Relaxed structures: I41/amd Mo2N(101) on F-43m YPtSb(110)

3 cells of Mo2N(101) on 2 of YPtSb(110), with [13-1] along [1-1-2]; the film is strained by +3.3% and +2.9% in the plane and −1.9% along its normal. The learned potential PET-MAD placed the film on the substrate, for up to three pairs of terminations. DFT then relaxed up to 6 Å on each side of the interface, with the rest of the substrate held and the rest of the film rigid, and the same atoms of each slab alone.

The interface (48 Mo, 24 N, 20 Pt, 20 Sb and 20 Y atoms), relaxed in r2SCAN+rVV10:
132
Lattice="4.6425 6.5655 0 -4.6425 6.5655 0 0 0 50.4" pbc="T T F"
Sb -2.322 6.561 7.023
Sb 2.32 6.561 7.023
Y -2.319 9.838 7.123
Y 2.323 9.838 7.123
Pt 0.002 4.957 7.318
Pt 0.002 11.523 7.318
Y 0 0.022 9.447
Y 0 6.588 9.447
Pt -2.324 8.244 9.427
Pt 2.319 8.244 9.427
Sb -0.001 3.266 9.453
Sb -0.001 9.832 9.453
Y -2.321 3.283 11.765
Y 2.321 3.283 11.765
Pt 0 4.924 11.765
Sb -2.321 6.566 11.765
Sb 2.321 6.566 11.765
Pt 0 11.49 11.765
Y 0 0 14.086
Sb 0 3.283 14.086
Y 0 6.566 14.086
Pt -2.321 8.207 14.086
Pt 2.321 8.207 14.086
Sb 0 9.848 14.086
Y -2.321 3.283 16.407
Y 2.321 3.283 16.407
Pt 0 4.924 16.407
Sb -2.321 6.566 16.407
Sb 2.321 6.566 16.407
Pt 0 11.49 16.407
Y 0 0 18.729
Sb 0 3.283 18.729
Y 0 6.566 18.729
Pt -2.321 8.207 18.729
Pt 2.321 8.207 18.729
Sb 0 9.848 18.729
Y -2.321 3.283 21.05
Y 2.321 3.283 21.05
Pt 0 4.924 21.05
Sb -2.321 6.566 21.05
Sb 2.321 6.566 21.05
Pt 0 11.49 21.05
Y 0 0 23.371
Sb 0 3.283 23.371
Y 0 6.566 23.371
Pt -2.321 8.207 23.371
Pt 2.321 8.207 23.371
Sb 0 9.848 23.371
Sb -2.28 6.446 25.518
Pt -0.024 4.867 25.623
Pt 0.006 11.411 25.6
Sb 2.299 6.454 25.663
Y -2.34 9.769 25.793
Y 2.298 9.715 25.875
Y -4.251 6.974 27.736
Y -0.213 7.072 27.905
Sb -0.065 3.909 28.137
Pt 2.462 7.596 28.102
Sb -0.049 10.504 28.264
Pt -2.476 9.218 28.588
Mo 2.283 5.258 29.692
Mo 2.366 9.566 29.77
Mo -2.391 7.088 30.052
Mo -0.86 5.108 30.6
Mo 3.703 7.322 30.623
Mo -0.819 9.326 30.724
Mo 0.814 2.934 31.425
N 1.139 5.082 31.378
Mo 0.866 7.309 31.367
N 1.135 9.502 31.417
Mo 0.805 11.589 31.428
N -3.636 7.262 31.558
N -1.907 5.059 32.411
Mo 2.944 5.107 32.437
N 2.75 7.264 32.399
N -1.915 9.481 32.411
Mo -1.735 2.89 32.517
Mo -1.685 7.294 32.553
Mo 0.001 0.722 33.343
Mo 0.018 5.072 33.286
Mo 0.013 9.519 33.35
Mo 1.596 2.913 34.201
Mo -3.029 5.133 34.212
Mo 1.62 7.317 34.209
Mo -1.335 2.912 35.115
N -1.096 5.095 35.135
Mo 3.308 5.101 35.115
Mo -1.335 7.289 35.115
N 3.547 7.284 35.135
N -1.096 9.472 35.135
N 0.551 2.898 36.057
Mo 0.791 5.072 36.074
Mo -3.851 7.261 36.074
N 0.551 7.275 36.057
Mo 0.791 9.45 36.074
N 0.551 11.652 36.057
Mo -2.189 4.987 36.936
Mo 2.454 7.175 36.936
Mo -2.189 9.364 36.936
Mo -0.432 2.985 37.931
Mo -0.432 7.362 37.931
Mo -0.432 11.739 37.931
N 1.454 2.892 38.843
N -3.188 5.081 38.843
Mo 1.225 5.101 38.792
Mo -3.417 7.289 38.792
N 1.454 7.269 38.843
Mo 1.225 9.478 38.792
N -1.52 2.882 39.698
N 3.123 5.071 39.698
N -1.52 7.26 39.698
Mo -1.269 5.083 39.765
Mo 3.374 7.272 39.765
Mo -1.269 9.46 39.765
Mo 0.36 2.872 40.663
Mo 0.36 7.249 40.663
Mo 0.36 11.626 40.663
Mo 2.06 5.087 41.602
Mo -2.582 7.275 41.602
Mo 2.06 9.464 41.602
Mo -0.723 5.081 42.373
Mo 3.919 7.269 42.373
Mo -0.723 9.458 42.373
N -0.805 2.892 42.545
N -0.805 7.269 42.545
N -0.805 11.646 42.545
Mo 1.06 2.892 43.152
Mo -3.583 5.08 43.152
Mo 1.06 7.269 43.152
N 1.059 5.076 43.382
N -3.583 7.264 43.382
N 1.059 9.453 43.382

The strained slab of I41/amd Mo2N(101) alone (48 Mo and 24 N atoms), relaxed in r2SCAN+rVV10:
72
Lattice="4.6425 6.5655 0 -4.6425 6.5655 0 0 0 26.88" pbc="T T F"
Mo -1.796 2.981 6.685
Mo 2.847 5.17 6.685
Mo -1.795 7.358 6.685
Mo -0.792 5.177 7.57
Mo 3.851 7.366 7.57
Mo -0.792 9.554 7.57
N 1.226 5.163 7.826
N -3.417 7.351 7.826
N 1.226 9.54 7.826
Mo 0.837 2.98 8.264
Mo 0.837 7.357 8.264
Mo 0.837 11.734 8.264
N -1.921 5.159 9.223
N 2.722 7.348 9.223
N -1.921 9.536 9.223
Mo -1.839 2.99 9.282
Mo 2.803 5.179 9.282
Mo -1.839 7.367 9.282
Mo -0.02 0.796 10.179
Mo -0.02 5.174 10.179
Mo -0.02 9.551 10.179
Mo 1.528 3.016 11.014
Mo -3.114 5.204 11.014
Mo 1.528 7.393 11.014
Mo -1.373 2.987 11.913
N -1.134 5.17 11.933
Mo 3.269 5.175 11.913
Mo -1.373 7.364 11.913
N 3.508 7.358 11.933
N -1.134 9.547 11.933
N 0.512 2.972 12.855
Mo 0.753 5.147 12.872
Mo -3.89 7.335 12.872
N 0.512 7.349 12.855
Mo 0.753 9.524 12.872
N 0.512 11.726 12.855
Mo -2.227 5.061 13.734
Mo 2.415 7.25 13.734
Mo -2.227 9.438 13.734
Mo -0.471 3.059 14.729
Mo -0.471 7.436 14.729
Mo -0.471 11.813 14.729
N 1.416 2.967 15.641
N -3.227 5.155 15.641
Mo 1.187 5.175 15.59
N 1.416 7.344 15.641
Mo -3.456 7.364 15.59
Mo 1.187 9.552 15.59
N -1.558 2.957 16.496
N 3.084 5.146 16.496
N -1.558 7.334 16.496
Mo -1.307 5.158 16.564
Mo 3.335 7.346 16.564
Mo -1.307 9.535 16.564
Mo 0.321 2.947 17.462
Mo 0.321 7.324 17.462
Mo 0.321 11.701 17.462
Mo 2.022 5.161 18.4
Mo -2.621 7.35 18.4
Mo 2.022 9.538 18.4
Mo -0.762 5.155 19.171
Mo 3.881 7.344 19.171
Mo -0.762 9.532 19.171
N -0.844 2.967 19.344
N -0.844 7.344 19.344
N -0.844 11.721 19.344
Mo 1.021 2.966 19.95
Mo -3.621 5.155 19.95
Mo 1.021 7.343 19.95
N 1.021 5.15 20.181
N -3.622 7.339 20.181
N 1.021 9.527 20.181

The interface (48 Mo, 24 N, 20 Pt, 20 Sb and 20 Y atoms), relaxed in r2SCAN+rVV10:
132
Lattice="4.6425 6.5655 0 -4.6425 6.5655 0 0 0 50.4" pbc="T T F"
Sb -2.322 6.561 6.906
Sb 2.32 6.561 6.906
Y -2.319 9.838 7.006
Y 2.323 9.838 7.006
Pt 0.002 4.957 7.201
Pt 0.002 11.523 7.201
Y 0 0.022 9.33
Sb -0.001 3.266 9.336
Y 0 6.588 9.33
Pt -2.324 8.244 9.31
Pt 2.319 8.244 9.31
Sb -0.001 9.832 9.336
Y -2.321 3.283 11.648
Y 2.321 3.283 11.648
Pt 0 4.924 11.648
Sb -2.321 6.566 11.648
Sb 2.321 6.566 11.648
Pt 0 11.49 11.648
Y 0 0 13.969
Sb 0 3.283 13.969
Y 0 6.566 13.969
Pt -2.321 8.207 13.969
Pt 2.321 8.207 13.969
Sb 0 9.848 13.969
Y -2.321 3.283 16.29
Y 2.321 3.283 16.29
Pt 0 4.924 16.29
Sb -2.321 6.566 16.29
Sb 2.321 6.566 16.29
Pt 0 11.49 16.29
Y 0 0 18.611
Sb 0 3.283 18.611
Y 0 6.566 18.611
Pt -2.321 8.207 18.611
Pt 2.321 8.207 18.611
Sb 0 9.848 18.611
Y -2.321 3.283 20.933
Y 2.321 3.283 20.933
Pt 0 4.924 20.933
Sb -2.321 6.566 20.933
Sb 2.321 6.566 20.933
Pt 0 11.49 20.933
Y 0 0 23.254
Sb 0 3.283 23.254
Y 0 6.566 23.254
Pt -2.321 8.207 23.254
Pt 2.321 8.207 23.254
Sb 0 9.848 23.254
Y -2.316 3.389 25.488
Sb 2.288 6.52 25.478
Pt -0.011 11.519 25.481
Y -2.31 9.821 25.613
Pt 0.029 4.956 25.652
Sb -2.271 6.588 25.673
Pt 2.429 8.257 27.475
Sb 0.035 3.245 27.935
Y 4.456 6.426 27.902
Pt -2.329 8.054 27.898
Sb -0.034 9.711 28.002
Y 0.343 6.41 28.282
N 2.432 6.29 29.607
Mo 2.239 4.132 29.925
N -2.394 4.358 29.936
Mo 2.152 8.896 29.943
N -2.306 8.513 29.954
Mo -2.695 6.346 30.101
Mo -0.45 4.194 30.733
Mo 4.11 6.389 30.843
Mo -0.429 8.625 30.794
Mo 1.093 2.08 31.548
Mo 1.248 6.457 31.472
Mo 1.211 10.765 31.78
Mo 2.868 4.225 32.395
N -1.641 8.642 32.517
Mo 2.989 8.616 32.466
N -1.472 4.259 32.566
N 3.045 6.436 32.581
Mo -1.626 6.457 32.563
N 0.207 2.035 33.505
Mo 0.374 4.233 33.501
N 0.275 6.404 33.46
Mo 0.258 8.552 33.489
N 0.069 10.795 33.492
Mo -4.355 6.427 33.6
Mo -2.628 4.205 34.337
Mo 2.113 6.382 34.432
Mo -2.546 8.544 34.416
Mo -0.93 2.101 35.309
Mo -0.93 6.478 35.309
Mo -0.93 10.855 35.309
N 0.966 2.023 36.19
Mo 0.728 4.217 36.17
Mo -3.915 6.405 36.17
N 0.966 6.4 36.19
Mo 0.728 8.594 36.17
N 0.966 10.777 36.19
Mo -1.789 4.188 37.129
N 2.613 4.202 37.112
N -2.03 6.391 37.112
Mo 2.853 6.377 37.129
Mo -1.789 8.565 37.129
N 2.613 8.579 37.112
Mo -0.127 1.914 37.991
Mo -0.127 6.291 37.991
Mo -0.127 10.668 37.991
Mo 1.826 4.257 39.008
Mo -2.817 6.445 39.008
Mo 1.826 8.634 39.008
Mo -1.184 4.198 39.764
Mo 3.459 6.387 39.764
Mo -1.184 8.575 39.764
N -0.941 2 39.893
N -0.941 6.377 39.893
N -0.941 10.754 39.893
N 0.682 4.179 40.771
N -3.961 6.367 40.771
N 0.682 8.556 40.771
Mo 0.905 1.997 40.91
Mo 0.905 6.374 40.91
Mo 0.905 10.751 40.91
Mo 2.593 4.168 41.71
Mo -2.05 6.356 41.71
Mo 2.593 8.545 41.71
Mo -0.348 4.186 42.517
Mo 4.294 6.375 42.517
Mo -0.348 8.563 42.517
Mo 1.656 6.377 43.268
Mo -2.987 8.565 43.268
Mo 1.656 10.754 43.268
N 1.384 4.174 43.48
N -3.258 6.362 43.48
N 1.384 8.551 43.48

The strained slab of I41/amd Mo2N(101) alone (48 Mo and 24 N atoms), relaxed in r2SCAN+rVV10:
72
Lattice="4.6425 6.5655 0 -4.6425 6.5655 0 0 0 26.88" pbc="T T F"
N -2.152 4.351 6.65
N 2.491 6.539 6.65
N -2.152 8.728 6.65
Mo 2.341 4.345 6.849
Mo -2.301 6.534 6.849
Mo 2.341 8.722 6.849
Mo -0.439 4.343 7.641
Mo 4.203 6.532 7.641
Mo -0.439 8.72 7.642
Mo 1.171 2.166 8.231
Mo 1.171 6.542 8.231
Mo 1.171 10.92 8.23
Mo 3.026 4.35 9.181
Mo -1.617 6.539 9.18
Mo 3.026 8.727 9.18
N -1.553 4.362 9.323
N 3.09 6.551 9.323
N -1.552 8.739 9.323
N 0.294 2.144 10.238
N 0.294 6.521 10.238
N 0.295 10.898 10.238
Mo 0.363 4.321 10.345
Mo -4.28 6.51 10.345
Mo 0.363 8.698 10.345
Mo -2.477 4.268 11.2
Mo 2.165 6.457 11.2
Mo -2.477 8.645 11.2
Mo -0.807 2.205 12.098
Mo -0.807 6.582 12.098
Mo -0.807 10.959 12.098
N 1.089 2.127 12.979
Mo 0.85 4.322 12.959
Mo -3.793 6.51 12.959
N 1.089 6.504 12.979
Mo 0.85 8.698 12.959
N 1.089 10.881 12.979
Mo -1.667 4.293 13.918
N 2.736 4.307 13.901
N -1.907 6.495 13.901
Mo 2.976 6.482 13.918
Mo -1.667 8.67 13.918
N 2.736 8.684 13.901
Mo -0.004 2.019 14.78
Mo -0.004 6.396 14.78
Mo -0.004 10.773 14.78
Mo 1.949 4.362 15.798
Mo -2.694 6.55 15.798
Mo 1.949 8.739 15.798
Mo -1.061 4.303 16.553
Mo 3.581 6.491 16.553
Mo -1.061 8.68 16.553
N -0.819 2.105 16.682
N -0.819 6.482 16.682
N -0.819 10.859 16.682
N 0.805 4.284 17.561
N -3.838 6.472 17.561
N 0.804 8.661 17.561
Mo 1.028 2.102 17.699
Mo 1.028 6.479 17.699
Mo 1.028 10.856 17.699
Mo 2.715 4.272 18.499
Mo -1.927 6.461 18.499
Mo 2.715 8.649 18.499
Mo -0.226 4.291 19.306
Mo 4.417 6.48 19.306
Mo -0.226 8.668 19.306
Mo -2.864 4.293 20.057
Mo 1.778 6.481 20.057
Mo -2.864 8.67 20.057
N 1.507 4.279 20.269
N -3.136 6.467 20.269
N 1.507 8.656 20.269

The interface (48 Mo, 24 N, 20 Pt, 20 Sb and 20 Y atoms), relaxed in r2SCAN+rVV10:
132
Lattice="4.6425 6.5655 0 -4.6425 6.5655 0 0 0 50.4" pbc="T T F"
Sb -2.322 6.561 6.989
Sb 2.32 6.561 6.989
Y -2.319 9.838 7.09
Y 2.323 9.838 7.09
Pt 0.002 4.957 7.284
Pt 0.002 11.523 7.284
Y 0 0.022 9.414
Sb -0.001 3.266 9.419
Y 0 6.588 9.414
Pt -2.324 8.244 9.394
Pt 2.319 8.244 9.394
Sb -0.001 9.832 9.419
Y -2.321 3.283 11.731
Y 2.321 3.283 11.731
Pt 0 4.924 11.731
Sb -2.321 6.566 11.731
Sb 2.321 6.566 11.731
Pt 0 11.49 11.731
Y 0 0 14.053
Sb 0 3.283 14.053
Y 0 6.566 14.053
Pt -2.321 8.207 14.053
Pt 2.321 8.207 14.053
Sb 0 9.848 14.053
Y -2.321 3.283 16.374
Y 2.321 3.283 16.374
Pt 0 4.924 16.374
Sb -2.321 6.566 16.374
Sb 2.321 6.566 16.374
Pt 0 11.49 16.374
Y 0 0 18.695
Sb 0 3.283 18.695
Y 0 6.566 18.695
Pt -2.321 8.207 18.695
Pt 2.321 8.207 18.695
Sb 0 9.848 18.695
Y -2.321 3.283 21.016
Y 2.321 3.283 21.016
Pt 0 4.924 21.016
Sb -2.321 6.566 21.016
Sb 2.321 6.566 21.016
Pt 0 11.49 21.016
Y 0 0 23.338
Sb 0 3.283 23.338
Y 0 6.566 23.338
Pt -2.321 8.207 23.338
Pt 2.321 8.207 23.338
Sb 0 9.848 23.338
Y 2.338 3.376 25.58
Pt -0.002 4.938 25.589
Sb -2.341 6.524 25.574
Y 2.323 9.826 25.665
Sb 2.345 6.579 25.753
Pt 0.021 11.558 25.755
Pt -2.196 8.238 27.598
Sb -0.072 3.117 27.97
Y -0.198 6.363 28.041
Pt 2.243 8.05 27.954
Sb 0.084 9.864 27.985
Y -4.234 6.424 28.458
N -2.207 6.184 29.796
N 2.175 4.396 29.92
Mo -2.206 4.002 30.025
N 2.286 8.444 30.044
Mo -2.296 8.99 30.029
Mo 2.151 6.336 30.215
N 4.272 6.371 30.765
N -0.542 8.47 30.89
Mo -0.543 10.834 30.87
Mo -0.497 1.982 30.986
N -0.438 4.156 31.039
Mo -0.463 6.301 31.037
Mo -3.155 6.305 31.664
Mo 1.295 8.648 31.792
Mo 1.417 4.173 31.86
Mo -1.669 8.44 32.644
Mo -1.686 4.155 32.661
Mo 3.056 6.356 32.698
Mo 0.054 10.753 33.49
Mo 0.05 1.976 33.579
N 0.216 4.135 33.612
N -4.349 6.324 33.572
Mo -0.002 6.365 33.635
N 0.211 8.54 33.614
Mo -2.512 6.376 34.528
N 1.924 6.377 34.486
N -2.739 8.535 34.537
N -2.762 4.174 34.55
Mo 2.104 4.195 34.564
Mo 2.091 8.574 34.564
Mo -0.823 4.277 35.399
Mo 3.82 6.465 35.399
Mo -0.823 8.654 35.399
Mo 0.934 1.902 36.394
Mo 0.934 6.279 36.394
Mo 0.934 10.656 36.394
N -1.813 4.168 37.275
Mo 2.591 4.163 37.255
Mo -2.051 6.351 37.255
N 2.83 6.357 37.275
N -1.813 8.545 37.275
Mo 2.591 8.54 37.255
N -0.166 1.988 38.197
Mo 0.075 4.191 38.214
N -0.166 6.366 38.197
Mo 0.075 8.568 38.214
N -0.166 10.743 38.197
Mo 0.075 12.945 38.214
Mo -2.854 4.215 39.11
Mo 1.789 6.404 39.11
Mo -2.854 8.592 39.11
Mo -1.254 1.991 39.941
Mo -1.254 6.368 39.941
Mo -1.254 10.745 39.941
Mo 0.586 4.191 40.838
Mo -4.056 6.38 40.838
Mo 0.586 8.568 40.838
N 0.634 2.002 40.876
N 0.634 6.379 40.876
N 0.634 10.756 40.876
Mo -2.099 4.202 41.847
Mo 2.543 6.39 41.847
Mo -2.099 8.579 41.847
N 2.169 4.206 42.291
N -2.474 6.395 42.291
N 2.169 8.583 42.291
Mo -0.473 2.001 42.51
Mo -0.473 6.378 42.51
Mo -0.473 10.755 42.51
Mo 0.562 4.195 43.427
Mo -4.08 6.383 43.427
Mo 0.562 8.572 43.427

The strained slab of I41/amd Mo2N(101) alone (48 Mo and 24 N atoms), relaxed in r2SCAN+rVV10:
72
Lattice="4.6425 6.5655 0 -4.6425 6.5655 0 0 0 26.88" pbc="T T F"
N 2.334 4.226 6.699
N -2.309 6.413 6.698
N 2.333 8.602 6.696
Mo -2.319 4.207 6.908
Mo 2.324 6.404 6.908
Mo -2.318 8.586 6.907
N -0.443 4.218 7.57
N 4.199 6.405 7.569
N -0.444 8.594 7.569
Mo -0.514 2.033 7.716
Mo -0.514 6.409 7.716
Mo -0.514 10.787 7.716
Mo 1.366 4.242 8.481
Mo -3.277 6.431 8.481
Mo 1.363 8.619 8.48
Mo -1.643 4.2 9.423
Mo 3 6.386 9.423
Mo -1.642 8.576 9.424
Mo 0.025 2.037 10.308
Mo 0.025 6.414 10.308
Mo 0.025 10.792 10.309
N 0.234 4.202 10.352
N -4.408 6.391 10.352
N 0.234 8.579 10.352
N -2.73 4.226 11.259
Mo 2.132 4.237 11.27
Mo -2.51 6.426 11.27
N 1.913 6.414 11.259
N -2.73 8.603 11.259
Mo 2.132 8.614 11.27
Mo -0.822 4.323 12.148
Mo 3.821 6.512 12.148
Mo -0.822 8.7 12.148
Mo 0.935 1.948 13.143
Mo 0.935 6.325 13.143
Mo 0.935 10.702 13.143
N -1.812 4.215 14.024
Mo 2.592 4.209 14.004
Mo -2.05 6.397 14.004
N 2.831 6.403 14.024
N -1.812 8.592 14.024
Mo 2.592 8.586 14.004
N -0.165 2.035 14.946
N -0.165 6.412 14.946
N -0.165 10.789 14.946
Mo 0.075 4.237 14.963
Mo 0.075 8.614 14.963
Mo 0.075 12.991 14.963
Mo -2.853 4.261 15.858
Mo 1.79 6.45 15.858
Mo -2.853 8.638 15.858
Mo -1.253 2.037 16.69
Mo -1.253 6.414 16.69
Mo -1.253 10.791 16.69
N 0.635 2.048 17.625
Mo 0.587 4.237 17.587
Mo -4.055 6.426 17.587
N 0.635 6.425 17.625
Mo 0.587 8.614 17.587
N 0.635 10.802 17.625
Mo -2.098 4.248 18.595
Mo 2.544 6.437 18.595
Mo -2.098 8.625 18.595
N 2.17 4.252 19.04
N -2.473 6.441 19.04
N 2.17 8.63 19.04
Mo -0.472 2.047 19.259
Mo -0.472 6.424 19.259
Mo -0.472 10.801 19.259
Mo 0.563 4.241 20.175
Mo -4.079 6.43 20.175
Mo 0.563 8.618 20.175
